Relaxed structures: Fm-3m Pt(111) on Pm-3n Nb3Sn(111)

7 cells of Pt(111) on 1 of Nb3Sn(111), with [12-3] along [10-1]; the film is strained by +1.6% and +1.6% in the plane and −2.0% along its normal. The learned potential PET-MAD placed the film on the substrate, for up to three pairs of terminations. DFT then relaxed up to 6 Å on each side of the interface, with the rest of the substrate held and the rest of the film rigid, and the same atoms of each slab alone.

The interface (24 Nb, 42 Pt and 8 Sn atoms), relaxed in r2SCAN+rVV10:
74
Lattice="7.4828 0 0 -3.7414 6.4803 0 0 0 38.4" pbc="T T F"
Sn -0.005 4.327 7.016
Nb 1.738 0.081 7.919
Nb 6.551 1.468 7.922
Nb 2.94 4.937 7.919
Sn 3.743 2.16 8.498
Nb 0.867 2.643 9.264
Nb -1.893 4.412 9.268
Nb 1.026 5.912 9.262
Sn 0.002 0.001 10.207
Nb 2.824 0.535 10.782
Nb 5.608 2.176 10.783
Nb 2.795 3.769 10.785
Sn 0.001 4.32 11.585
Nb 5.612 0 12.36
Nb 0.935 1.62 12.36
Nb -2.806 4.86 12.36
Sn 3.741 2.16 13.124
Nb -0.959 2.668 13.842
Nb 1.911 4.315 13.838
Nb -0.956 5.978 13.839
Sn 3.74 6.479 14.624
Nb 4.706 0.551 15.435
Nb 1.863 2.128 15.433
Nb 4.649 3.801 15.435
Sn -0.002 4.32 16.005
Nb -0.907 1.641 16.936
Nb 2.77 4.879 16.937
Nb -1.87 6.445 16.935
Sn 3.739 2.159 17.73
Nb 0.994 2.879 18.296
Nb -1.752 4.179 18.293
Nb 0.745 5.901 18.298
Pt 7.48 0 18.909
Pt 4.86 0.975 20.314
Pt 2.145 1.763 20.312
Pt -0.607 2.712 20.3
Pt 4.189 3.723 20.308
Pt 1.676 4.598 20.307
Pt -1.097 5.628 20.307
Pt 1.551 0.294 22.538
Pt 6.429 1.192 22.537
Pt 3.213 4.967 22.539
Pt 3.73 2.153 22.596
Pt 1.057 3.061 22.561
Pt -1.626 4.008 22.56
Pt 0.536 5.86 22.562
Pt 3.2 0.601 24.792
Pt 0.52 1.531 24.782
Pt 5.342 2.459 24.792
Pt 2.66 3.385 24.794
Pt -0.008 4.308 24.765
Pt -2.676 5.24 24.782
Pt 2.134 6.154 24.783
Pt 4.804 0.909 26.983
Pt 2.132 1.835 26.983
Pt -0.541 2.761 26.983
Pt 4.27 3.687 26.983
Pt 1.598 4.612 26.983
Pt -1.075 5.538 26.983
Pt 3.735 6.464 26.983
Pt 1.598 0.291 29.185
Pt 6.409 1.217 29.185
Pt 3.736 2.143 29.185
Pt 1.064 3.068 29.185
Pt -1.609 3.994 29.185
Pt 3.202 4.92 29.185
Pt 0.529 5.846 29.185
Pt 3.201 0.597 31.427
Pt 0.529 1.522 31.427
Pt 5.339 2.448 31.427
Pt 2.667 3.374 31.427
Pt -0.006 4.3 31.427
Pt -2.678 5.225 31.427
Pt 2.132 6.151 31.427

The slab of Pm-3n Nb3Sn(111) alone (24 Nb and 8 Sn atoms), relaxed in r2SCAN+rVV10:
32
Lattice="7.4828 0 0 -3.7414 6.4803 0 0 0 25.6" pbc="T T F"
Sn -0.005 4.327 7.19
Nb 1.738 0.081 8.093
Nb 6.551 1.468 8.096
Nb 2.94 4.937 8.094
Sn 3.743 2.16 8.672
Nb 0.867 2.643 9.439
Nb -1.893 4.412 9.443
Nb 1.026 5.912 9.437
Sn 0.002 0.001 10.382
Nb 2.824 0.535 10.956
Nb 5.608 2.176 10.957
Nb 2.795 3.769 10.96
Sn 0.001 4.32 11.759
Nb 5.612 0 12.534
Nb 0.935 1.62 12.534
Nb -2.806 4.86 12.534
Sn 3.741 2.16 13.298
Nb -0.973 2.652 14.015
Nb 1.929 4.307 14.014
Nb -0.956 5.995 14.017
Sn 3.74 6.476 14.799
Nb 4.692 0.526 15.635
Nb 1.851 2.146 15.63
Nb 4.674 3.799 15.636
Sn -0.001 4.317 16.1
Nb -0.826 1.7 17.085
Nb 2.677 4.906 17.085
Nb -1.852 6.343 17.084
Sn 3.737 2.154 17.937
Nb 0.977 2.991 18.419
Nb -1.643 4.122 18.415
Nb 0.647 5.827 18.419

The strained slab of Fm-3m Pt(111) alone (42 Pt atoms), relaxed in r2SCAN+rVV10:
42
Lattice="7.4828 0 0 -3.7414 6.4803 0 0 0 25.6" pbc="T T F"
Pt 4.798 0.913 7.256
Pt 2.126 1.838 7.256
Pt -0.547 2.764 7.256
Pt 4.263 3.69 7.256
Pt 1.591 4.616 7.256
Pt -1.081 5.541 7.256
Pt 3.729 6.467 7.256
Pt 1.588 0.292 9.498
Pt 6.398 1.217 9.498
Pt 3.726 2.143 9.498
Pt 1.053 3.069 9.498
Pt -1.619 3.995 9.498
Pt 3.191 4.92 9.498
Pt 0.519 5.846 9.498
Pt 3.189 0.598 11.7
Pt 0.516 1.523 11.7
Pt 5.327 2.449 11.7
Pt 2.655 3.375 11.7
Pt -0.018 4.301 11.7
Pt -2.69 5.226 11.7
Pt 2.12 6.152 11.7
Pt 4.794 0.904 13.901
Pt 2.121 1.83 13.901
Pt -0.551 2.756 13.901
Pt 4.259 3.682 13.901
Pt 1.587 4.608 13.901
Pt -1.086 5.533 13.901
Pt 3.725 6.459 13.901
Pt 1.587 0.286 16.103
Pt 6.398 1.212 16.103
Pt 3.725 2.138 16.103
Pt 1.053 3.064 16.103
Pt -1.62 3.989 16.103
Pt 3.191 4.915 16.103
Pt 0.518 5.841 16.103
Pt 3.191 0.592 18.344
Pt 0.518 1.517 18.344
Pt 5.328 2.443 18.344
Pt 2.656 3.369 18.344
Pt -0.017 4.295 18.344
Pt -2.689 5.22 18.344
Pt 2.121 6.146 18.344

The interface (24 Nb, 42 Pt and 8 Sn atoms), relaxed in r2SCAN+rVV10:
74
Lattice="7.4828 0 0 -3.7414 6.4803 0 0 0 38.4" pbc="T T F"
Nb 1.672 0.11 7.278
Nb 6.557 1.392 7.28
Nb 3.004 4.981 7.276
Sn 3.745 2.16 7.644
Nb 0.853 2.636 8.549
Nb 1.04 5.904 8.547
Nb -1.888 4.424 8.551
Sn 0.003 0 9.591
Nb 2.852 0.542 10.029
Nb 5.59 2.196 10.028
Nb 2.786 3.743 10.03
Sn 0.001 4.32 10.871
Nb 5.574 0.001 11.674
Nb 0.953 1.655 11.676
Nb -2.787 4.829 11.676
Sn 3.741 2.16 12.393
Nb -0.961 2.676 13.165
Nb 1.897 4.3 13.162
Nb -0.934 5.97 13.158
Sn -3.73 6.471 13.899
Nb 4.69 0.489 14.695
Nb 1.831 2.159 14.719
Nb 4.666 3.82 14.702
Sn -0.025 4.326 15.403
Nb -0.91 1.692 16.083
Nb 2.723 4.851 16.15
Nb -1.839 6.442 16.229
Sn 3.776 2.148 16.904
Nb 0.998 2.798 17.737
Nb -1.832 4.16 17.791
Nb 0.708 5.894 17.766
Sn 7.365 0.08 18.202
Pt 2.926 4.072 19.005
Pt 2.913 1.213 19.276
Pt 0.062 4.344 19.834
Pt 5.213 2.687 19.952
Pt -2.347 5.538 20.086
Pt 1.775 6.434 20.114
Pt 0.368 1.736 20.151
Pt 2.168 2.005 22.102
Pt 4.187 3.923 22.165
Pt 1.563 4.722 22.185
Pt -0.054 0.129 22.277
Pt 4.74 1.154 22.286
Pt -0.627 2.974 22.267
Pt -1.007 5.762 22.292
Pt 3.678 2.346 24.439
Pt 1.037 3.236 24.424
Pt 1.582 0.488 24.468
Pt 6.38 1.396 24.487
Pt -1.654 4.177 24.472
Pt 3.162 5.089 24.461
Pt 0.519 6.022 24.49
Pt 3.17 0.782 26.665
Pt 0.497 1.708 26.665
Pt 5.307 2.634 26.665
Pt 2.635 3.559 26.665
Pt -0.037 4.485 26.665
Pt -2.71 5.411 26.665
Pt 2.1 6.337 26.665
Pt -0.037 0.164 28.867
Pt 4.774 1.089 28.867
Pt 2.101 2.015 28.867
Pt -0.571 2.941 28.867
Pt 4.239 3.867 28.867
Pt 1.567 4.793 28.867
Pt -1.106 5.718 28.867
Pt 1.566 0.469 31.109
Pt 6.377 1.395 31.109
Pt 3.704 2.321 31.109
Pt 1.032 3.246 31.109
Pt -1.641 4.172 31.109
Pt 3.17 5.098 31.109
Pt 0.497 6.024 31.109

The slab of Pm-3n Nb3Sn(111) alone (24 Nb and 8 Sn atoms), relaxed in r2SCAN+rVV10:
32
Lattice="7.4828 0 0 -3.7414 6.4803 0 0 0 25.6" pbc="T T F"
Nb 1.672 0.11 7.199
Nb 6.557 1.392 7.201
Nb 3.004 4.981 7.197
Sn 3.745 2.16 7.565
Nb 0.853 2.636 8.47
Nb -1.888 4.424 8.472
Nb 1.04 5.904 8.469
Sn 0.003 0 9.513
Nb 5.59 2.196 9.949
Nb 2.852 0.542 9.95
Nb 2.786 3.743 9.951
Sn 0.001 4.32 10.792
Nb 5.574 0.001 11.595
Nb 0.953 1.655 11.597
Nb -2.787 4.829 11.598
Sn 3.741 2.16 12.315
Nb -0.976 2.661 13.065
Nb 1.922 4.302 13.063
Nb -0.949 5.993 13.06
Sn 3.739 6.48 13.827
Nb 4.703 0.525 14.64
Nb 1.838 2.143 14.632
Nb 4.675 3.819 14.641
Sn -0.002 4.322 15.188
Nb -0.863 1.712 16.126
Nb 2.685 4.879 16.129
Nb -1.826 6.378 16.131
Sn 3.735 2.163 16.904
Nb 0.954 2.897 17.496
Nb -1.733 4.203 17.483
Nb 0.743 5.87 17.491
Sn 7.479 0.004 18.297
